Relaxed structures from a DFT study of cyclo[C(CH2CH3)(SiH3)CHCHCHCH] adsorbed on Ni-terminated δ-Ni2Si(100) (axes b < a < c)

They can include metastable forms and reference structures, such as a clean host or a free molecule. Learned potentials proposed many of the starting structures, and made any amorphous part.

A slab (C7H12Ni48Si25), relaxed in rev-vdW-DF2 with the first 32 atoms held:
92
Lattice="10.2355 0 0 -0.551 10.2207 0 0 0 25" pbc="T T F"
Ni 0.311 1.679 6
Ni 7.85 4.234 6
Ni 5.154 6.789 6
Ni 2.457 9.344 6
Ni 4.737 0.949 6.646
Ni 2.041 3.504 6.646
Ni 9.58 6.059 6.646
Ni 6.883 8.614 6.646
Si 9.008 0.055 6.872
Si 6.311 2.61 6.872
Si 3.615 5.165 6.872
Si 0.918 7.72 6.872
Si 2.542 1.332 7.232
Si -0.155 3.887 7.232
Si 7.384 6.443 7.232
Si 4.687 8.998 7.232
Ni 8.507 2.226 7.459
Ni 5.81 4.782 7.459
Ni 3.114 7.337 7.459
Ni 0.417 9.892 7.459
Ni 6.777 0.401 8.104
Ni 4.081 2.956 8.104
Ni 1.384 5.511 8.104
Ni 8.923 8.067 8.104
Ni 0.762 2.154 8.508
Ni 8.3 4.709 8.508
Ni 5.604 7.264 8.508
Ni 2.907 9.819 8.508
Ni 9.268 0.329 9.154
Ni 6.571 2.884 9.154
Ni 3.874 5.439 9.154
Ni 1.178 7.994 9.154
Si 4.994 1.221 9.293
Si 2.295 3.784 9.334
Si 7.153 8.881 9.325
Si 9.835 6.332 9.358
Si 8.745 2.489 9.747
Si 6.058 5.035 9.72
Si 3.356 7.585 9.789
Si 0.649 10.144 9.792
Ni 2.786 1.595 9.922
Ni 0.076 4.135 9.937
Ni 7.616 6.682 9.942
Ni 4.939 9.256 9.908
Ni 1.772 5.981 10.511
Ni 9.36 8.489 10.526
Ni 7.281 0.874 10.606
Ni 4.536 3.484 10.642
Ni 2.504 9.401 11.046
Ni 0.253 1.715 11.07
Ni 7.784 4.2 11.066
Ni 5.189 6.695 11.091
Ni 4.724 0.937 11.509
Ni 6.833 8.574 11.542
Ni 2.03 3.438 11.56
Ni 9.52 5.994 11.591
Si 6.259 2.554 12.007
Si 3.559 5.109 12.068
Ni 3.059 7.316 12.201
Si 4.657 8.959 12.221
Ni 0.394 9.85 12.214
Si 8.389 10.198 12.166
Si 2.536 1.298 12.256
Si -0.169 3.843 12.258
Si 7.344 6.402 12.26
Si 0.817 7.623 12.292
Ni 8.477 2.215 12.58
Ni 5.82 4.73 12.689
Ni 1.363 5.446 12.844
Ni 8.855 8.03 12.87
Ni 6.725 0.347 12.952
Ni 4.078 2.866 13.025
H 8.78 2.754 14.008
H 6.435 0.29 14.484
Si 7.463 1.701 14.584
C 5.001 4.948 14.634
C 6.304 4.419 14.735
H 4.736 6.005 14.693
C 4.029 3.855 14.833
H 7.186 5.032 14.922
C 4.747 2.657 15.022
H 2.976 4.019 15.063
C 6.216 2.996 15.27
H 4.31 1.745 15.432
H 8.283 1.168 15.717
C 6.401 3.062 16.83
H 8.594 3.134 16.871
H 7.81 4.72 17.055
H 6.284 2.039 17.23
H 5.565 3.656 17.238
C 7.728 3.654 17.307
H 7.808 3.566 18.4

A slab (C7H12Ni48Si25), relaxed in rev-vdW-DF2 with the first 32 atoms held:
92
Lattice="10.2355 0 0 -0.551 10.2207 0 0 0 25" pbc="T T F"
Ni 0.311 1.679 6
Ni 7.85 4.234 6
Ni 5.154 6.789 6
Ni 2.457 9.344 6
Ni 4.737 0.949 6.646
Ni 2.041 3.504 6.646
Ni 9.58 6.059 6.646
Ni 6.883 8.614 6.646
Si 9.008 0.055 6.872
Si 6.311 2.61 6.872
Si 3.615 5.165 6.872
Si 0.918 7.72 6.872
Si 2.542 1.332 7.232
Si -0.155 3.887 7.232
Si 7.384 6.443 7.232
Si 4.687 8.998 7.232
Ni 8.507 2.226 7.459
Ni 5.81 4.782 7.459
Ni 3.114 7.337 7.459
Ni 0.417 9.892 7.459
Ni 6.777 0.401 8.104
Ni 4.081 2.956 8.104
Ni 1.384 5.511 8.104
Ni 8.923 8.067 8.104
Ni 0.762 2.154 8.508
Ni 8.3 4.709 8.508
Ni 5.604 7.264 8.508
Ni 2.907 9.819 8.508
Ni 9.268 0.329 9.154
Ni 6.571 2.884 9.154
Ni 3.874 5.439 9.154
Ni 1.178 7.994 9.154
Si 4.992 1.229 9.333
Si 9.85 6.326 9.325
Si 7.14 8.886 9.298
Si 2.297 3.777 9.358
Si 8.755 2.481 9.717
Si 0.654 10.155 9.748
Si 6.053 5.029 9.79
Si 3.346 7.589 9.793
Ni 2.773 1.58 9.937
Ni 0.078 4.127 9.943
Ni 7.636 6.7 9.909
Ni 4.933 9.261 9.924
Ni 4.469 3.426 10.511
Ni 1.822 5.934 10.525
Ni 7.235 0.929 10.641
Ni 9.425 8.54 10.607
Ni 5.202 6.845 11.044
Ni 0.243 1.649 11.061
Ni 7.889 4.136 11.095
Ni 2.397 9.381 11.072
Ni 9.533 6.017 11.54
Ni 6.87 8.6 11.517
Ni 4.727 0.885 11.558
Ni 1.983 3.439 11.592
Si 8.401 10.218 12.008
Si 6.26 2.555 12.07
Ni 5.758 4.761 12.201
Si 7.357 6.402 12.223
Ni 3.093 7.296 12.214
Si 0.854 7.646 12.164
Si 2.528 1.289 12.259
Si -0.191 3.848 12.263
Si 3.517 5.068 12.291
Si 4.681 8.967 12.257
Ni 0.38 9.887 12.575
Ni 8.527 2.174 12.697
Ni 4.062 2.891 12.844
Ni 1.319 5.477 12.869
Ni 6.771 0.321 13.023
Ni 8.879 8.005 12.956
H 1.211 0.24 13.992
H 8.627 7.927 14.496
C 7.732 2.4 14.639
Si 9.609 9.364 14.584
C 9.02 1.835 14.742
H 7.495 3.463 14.708
C 6.733 1.33 14.829
C 7.418 0.113 15.019
H 5.682 1.52 15.05
H 9.919 2.419 14.95
C 8.892 0.412 15.276
H 6.397 9.43 15.407
H 0.249 8.89 15.703
C 9.105 0.519 16.83
H 10.155 0.809 17.011
H 8.479 1.353 17.194
H 8.811 8.609 17.284
H 7.159 9.216 17.546
C 8.224 9.475 17.623
H 8.453 9.629 18.687

A slab (C7H12Ni48Si25), relaxed in rev-vdW-DF2 with the first 32 atoms held:
92
Lattice="10.2355 0 0 -0.551 10.2207 0 0 0 25" pbc="T T F"
Ni 0.311 1.679 6
Ni 7.85 4.234 6
Ni 5.154 6.789 6
Ni 2.457 9.344 6
Ni 4.737 0.949 6.646
Ni 2.041 3.504 6.646
Ni 9.58 6.059 6.646
Ni 6.883 8.614 6.646
Si 9.008 0.055 6.872
Si 6.311 2.61 6.872
Si 3.615 5.165 6.872
Si 0.918 7.72 6.872
Si 2.542 1.332 7.232
Si -0.155 3.887 7.232
Si 7.384 6.443 7.232
Si 4.687 8.998 7.232
Ni 8.507 2.226 7.459
Ni 5.81 4.782 7.459
Ni 3.114 7.337 7.459
Ni 0.417 9.892 7.459
Ni 6.777 0.401 8.104
Ni 4.081 2.956 8.104
Ni 1.384 5.511 8.104
Ni 8.923 8.067 8.104
Ni 0.762 2.154 8.508
Ni 8.3 4.709 8.508
Ni 5.604 7.264 8.508
Ni 2.907 9.819 8.508
Ni 9.268 0.329 9.154
Ni 6.571 2.884 9.154
Ni 3.874 5.439 9.154
Ni 1.178 7.994 9.154
Si 4.989 1.233 9.326
Si 9.845 6.328 9.333
Si 7.14 8.885 9.293
Si 2.3 3.774 9.358
Si 8.757 2.478 9.747
Si 0.658 10.153 9.718
Si 6.05 5.027 9.793
Si 3.348 7.592 9.79
Ni 2.769 1.577 9.944
Ni 0.08 4.131 9.937
Ni 7.633 6.701 9.922
Ni 4.931 9.263 9.908
Ni 4.479 3.416 10.526
Ni 1.832 5.924 10.511
Ni 7.222 0.929 10.607
Ni 9.425 8.55 10.64
Ni 5.206 6.839 11.045
Ni 0.284 1.609 11.063
Ni 7.89 4.175 11.073
Ni 2.358 9.377 11.093
Ni 4.699 0.898 11.543
Ni 6.87 8.6 11.51
Ni 1.979 3.442 11.592
Ni 9.515 6.045 11.559
Si 8.403 10.218 12.005
Si 0.864 7.665 12.068
Si 6.241 2.539 12.169
Ni 5.77 4.756 12.214
Ni 3.094 7.283 12.201
Si 4.649 8.966 12.222
Si 2.503 1.292 12.264
Si -0.198 3.872 12.259
Si 3.523 5.061 12.291
Si 7.351 6.435 12.255
Ni 8.503 2.191 12.579
Ni 0.363 9.905 12.697
Ni 1.32 5.489 12.844
Ni 4.049 2.888 12.87
Ni 6.724 0.347 12.955
Ni 8.835 8.059 13.023
H 9.048 2.509 14
H 6.674 0.071 14.491
Si 8.045 1.147 14.582
C 0.632 9.101 14.631
H 1.704 8.904 14.692
C 0.57 0.144 14.752
C -0.397 8.058 14.822
H 1.121 1.063 14.963
H -0.162 7.016 15.042
C 8.599 8.694 15.028
C 8.839 10.179 15.279
H 7.719 8.194 15.437
H 7.509 1.96 15.72
C 9.403 0.22 16.832
H 9.618 1.291 16.986
H 8.376 0.061 17.206
H 0.633 9.765 17.359
H 9.612 8.528 17.584
C -0.411 9.603 17.662
H -0.497 9.884 18.722

A slab (C7H12Ni48Si25), relaxed in rev-vdW-DF2 with the first 32 atoms held:
92
Lattice="10.2355 0 0 -0.551 10.2207 0 0 0 25" pbc="T T F"
Ni 0.311 1.679 6
Ni 7.85 4.234 6
Ni 5.154 6.789 6
Ni 2.457 9.344 6
Ni 4.737 0.949 6.646
Ni 2.041 3.504 6.646
Ni 9.58 6.059 6.646
Ni 6.883 8.614 6.646
Si 9.008 0.055 6.872
Si 6.311 2.61 6.872
Si 3.615 5.165 6.872
Si 0.918 7.72 6.872
Si 2.542 1.332 7.232
Si -0.155 3.887 7.232
Si 7.384 6.443 7.232
Si 4.687 8.998 7.232
Ni 8.507 2.226 7.459
Ni 5.81 4.782 7.459
Ni 3.114 7.337 7.459
Ni 0.417 9.892 7.459
Ni 6.777 0.401 8.104
Ni 4.081 2.956 8.104
Ni 1.384 5.511 8.104
Ni 8.923 8.067 8.104
Ni 0.762 2.154 8.508
Ni 8.3 4.709 8.508
Ni 5.604 7.264 8.508
Ni 2.907 9.819 8.508
Ni 9.268 0.329 9.154
Ni 6.571 2.884 9.154
Ni 3.874 5.439 9.154
Ni 1.178 7.994 9.154
Si 7.133 8.879 9.21
Si 4.995 1.242 9.355
Si 2.304 3.782 9.375
Si 9.859 6.332 9.355
Si 8.75 2.482 9.732
Si 0.659 10.149 9.732
Si 6.049 5.01 9.807
Si 3.329 7.588 9.807
Ni 2.776 1.581 9.938
Ni 0.081 4.135 9.938
Ni 7.642 6.69 9.874
Ni 4.92 9.269 9.874
Ni 4.479 3.401 10.532
Ni 1.806 5.933 10.532
Ni 7.2 0.97 10.659
Ni 9.467 8.519 10.659
Ni 0.315 1.682 11.002
Ni 7.895 4.141 11.095
Ni 5.144 6.779 11.078
Ni 2.363 9.384 11.095
Ni 6.819 8.547 11.379
Ni 4.75 0.883 11.588
Ni 2.001 3.462 11.609
Ni 9.513 6.068 11.587
Si 8.352 10.164 11.871
Si 2.562 1.297 12.247
Si -0.191 3.905 12.247
Ni 5.771 4.696 12.235
Si 7.319 6.378 12.159
Ni 3.03 7.294 12.234
Si 4.626 8.929 12.16
Si 6.291 2.475 12.333
Si 3.532 5.078 12.321
Si 0.784 7.692 12.333
Ni 8.596 2.122 12.56
Ni 0.308 9.974 12.559
Ni 4.071 2.886 12.896
Ni 1.315 5.498 12.896
Ni 6.826 0.16 13.019
Ni 8.679 8.102 13.018
H 8.737 2.444 14.04
H 0.623 10.13 14.039
Si 9.978 1.076 14.117
C 7.391 8.075 14.742
C 6.315 9.097 14.743
H 0.627 2.009 14.898
H 7.177 7.022 14.933
H 5.275 8.829 14.936
C 7.442 0.131 15.006
C 8.615 8.714 15.004
C 8.379 10.191 15.288
H 6.89 0.982 15.413
H 9.493 8.206 15.411
C 9.266 0.32 16.765
H 0.115 0.173 16.914
H 9.082 1.399 16.915
H 8.12 8.657 17.702
H 6.855 9.902 17.721
C 7.938 9.736 17.808
H 8.242 10.03 18.823

A slab (C7H12Ni48Si25), relaxed in rev-vdW-DF2 with the first 32 atoms held:
92
Lattice="10.2355 0 0 -0.551 10.2207 0 0 0 25" pbc="T T F"
Ni 0.311 1.679 6
Ni 7.85 4.234 6
Ni 5.154 6.789 6
Ni 2.457 9.344 6
Ni 4.737 0.949 6.646
Ni 2.041 3.504 6.646
Ni 9.58 6.059 6.646
Ni 6.883 8.614 6.646
Si 9.008 0.055 6.872
Si 6.311 2.61 6.872
Si 3.615 5.165 6.872
Si 0.918 7.72 6.872
Si 2.542 1.332 7.232
Si -0.155 3.887 7.232
Si 7.384 6.443 7.232
Si 4.687 8.998 7.232
Ni 8.507 2.226 7.459
Ni 5.81 4.782 7.459
Ni 3.114 7.337 7.459
Ni 0.417 9.892 7.459
Ni 6.777 0.401 8.104
Ni 4.081 2.956 8.104
Ni 1.384 5.511 8.104
Ni 8.923 8.067 8.104
Ni 0.762 2.154 8.508
Ni 8.3 4.709 8.508
Ni 5.604 7.264 8.508
Ni 2.907 9.819 8.508
Ni 9.268 0.329 9.154
Ni 6.571 2.884 9.154
Ni 3.874 5.439 9.154
Ni 1.178 7.994 9.154
Si 5.006 1.216 9.318
Si 2.292 3.777 9.296
Si 9.83 6.337 9.348
Si 7.144 8.886 9.36
Si 6.06 5.042 9.713
Si 8.725 2.472 9.801
Si 3.342 7.574 9.792
Si 0.651 10.143 9.785
Ni 2.797 1.596 9.906
Ni 0.063 4.129 9.922
Ni 4.922 9.237 9.93
Ni 7.622 6.693 9.95
Ni 7.217 0.819 10.533
Ni 9.338 8.525 10.527
Ni 4.593 3.446 10.612
Ni 1.755 5.959 10.563
Ni 5.196 6.732 11.047
Ni 2.496 9.39 11.045
Ni 0.349 1.712 11.053
Ni 7.744 4.274 11.102
Ni 4.723 0.944 11.538
Ni 2.02 3.48 11.509
Ni 9.555 5.982 11.583
Ni 6.835 8.574 11.593
Si 3.569 5.102 12.007
Si 0.838 7.632 12.149
Si 2.519 1.31 12.22
Ni 8.49 2.203 12.219
Si 6.25 2.573 12.197
Ni 3.097 7.321 12.21
Ni 0.389 9.854 12.233
Si -0.138 3.863 12.26
Si 7.358 6.402 12.281
Si 4.663 8.993 12.262
Si 8.38 10.198 12.293
Ni 5.755 4.801 12.685
Ni 6.728 0.387 12.883
Ni 4.023 2.918 12.948
Ni 8.887 8.01 12.859
Ni 1.462 5.472 13.009
H 5.908 5.33 14.148
H 3.764 2.689 14.446
Si 4.698 4.184 14.669
H 2.53 7.126 14.762
C 2.341 6.055 14.858
H 0.115 6.09 15.001
C 1.044 5.519 15.05
C 3.343 5.199 15.621
H 4.431 7.849 15.585
H 5.543 3.616 15.77
C 1.172 4.284 15.814
H 5.824 6.772 15.777
H 0.339 3.627 16.063
C 2.466 4.107 16.175
C 4.929 7.161 16.285
H 2.856 3.274 16.764
C 4.001 6.041 16.755
H 5.271 7.756 17.144
H 4.553 5.356 17.418
H 3.181 6.465 17.361
